Relaxed structures: Fm-3m Pt(100) on Pca21 CoAsS(010)

4 cells of Pt(100) on 1 of CoAsS(010), with [01-1] along [001]; the film is strained by −0.4% and −0.5% in the plane and +0.8% along its normal. The learned potential PET-MAD placed the film on the substrate, for up to three pairs of terminations. DFT then relaxed up to 6 Å on each side of the interface, with the rest of the substrate held and the rest of the film rigid, and the same atoms of each slab alone.

The interface (As16Co16Pt24S16), relaxed in r2SCAN+rVV10:
72
Lattice="5.5386 0 0 0 5.544 0 0 0 46.08" pbc="T T F"
S 0.743 3.475 6.807
S 3.513 4.838 6.806
Co 2.736 2.874 7.485
Co 5.507 5.437 7.485
As 2.103 0.671 7.995
As 4.87 2.096 7.995
As 2.1 3.445 9.557
As 4.869 4.868 9.558
Co 2.765 0.044 10.256
Co 5.533 2.726 10.256
S 0.677 0.662 10.847
S 3.446 2.109 10.849
S 0.666 3.426 12.299
S 3.435 4.89 12.299
Co 2.772 2.801 12.91
Co 0.003 5.515 12.91
As 2.119 0.664 13.627
As 4.888 2.108 13.627
As 2.119 3.436 15.073
As 4.888 4.88 15.073
Co 2.772 0.029 15.79
Co 0.003 2.743 15.79
S 0.666 0.654 16.402
S 3.435 2.118 16.402
S 0.666 3.426 17.849
S 3.435 4.89 17.849
Co 2.772 2.801 18.46
Co 0.003 5.515 18.46
As 2.119 0.664 19.177
As 4.888 2.108 19.177
As 2.119 3.436 20.623
As 4.888 4.88 20.623
Co 2.772 0.029 21.341
Co 0.003 2.743 21.341
S 0.666 0.654 21.952
S 3.435 2.118 21.952
S 0.663 3.429 23.401
S 3.432 4.889 23.401
Co 2.758 2.812 24.012
Co 5.527 5.506 24.013
As 2.107 0.677 24.698
As 4.875 2.097 24.698
As 2.083 3.479 26.223
As 4.852 4.84 26.223
Co 2.748 0.085 26.843
Co 5.518 2.69 26.843
S 0.735 0.705 27.377
S 3.505 2.07 27.378
Pt 0.487 2.815 29.445
Pt 3.257 5.512 29.445
Pt 3.244 2.808 29.47
Pt 0.475 5.519 29.47
Pt 1.878 1.391 31.467
Pt 4.647 1.393 31.467
Pt 1.889 4.155 31.453
Pt 4.658 4.172 31.454
Pt 0.5 0.011 33.443
Pt 0.498 2.785 33.429
Pt 3.269 2.772 33.443
Pt 3.267 5.542 33.429
Pt 1.884 1.391 35.399
Pt 4.653 1.391 35.399
Pt 1.884 4.163 35.399
Pt 4.653 4.163 35.399
Pt 0.5 0.005 37.374
Pt 3.269 0.005 37.374
Pt 0.5 2.777 37.374
Pt 3.269 2.777 37.374
Pt 1.885 1.393 39.299
Pt 4.654 1.393 39.299
Pt 1.885 4.165 39.299
Pt 4.654 4.165 39.299

The strained slab of Fm-3m Pt(100) alone (Pt24), relaxed in r2SCAN+rVV10:
24
Lattice="5.5386 0 0 0 5.544 0 0 0 23.04" pbc="T T F"
Pt 0.467 0.004 6.638
Pt 3.236 0.004 6.638
Pt 0.467 2.776 6.638
Pt 3.236 2.776 6.638
Pt 1.851 1.39 8.566
Pt 4.62 1.39 8.566
Pt 1.851 4.162 8.566
Pt 4.62 4.162 8.566
Pt 0.466 0.003 10.528
Pt 3.235 0.003 10.528
Pt 0.466 2.775 10.528
Pt 3.235 2.775 10.528
Pt 1.85 1.388 12.503
Pt 4.619 1.388 12.503
Pt 1.85 4.16 12.503
Pt 4.619 4.16 12.503
Pt 0.465 0.002 14.478
Pt 3.235 0.002 14.478
Pt 0.465 2.774 14.478
Pt 3.235 2.774 14.478
Pt 1.851 1.39 16.404
Pt 4.62 1.39 16.404
Pt 1.851 4.162 16.404
Pt 4.62 4.162 16.404
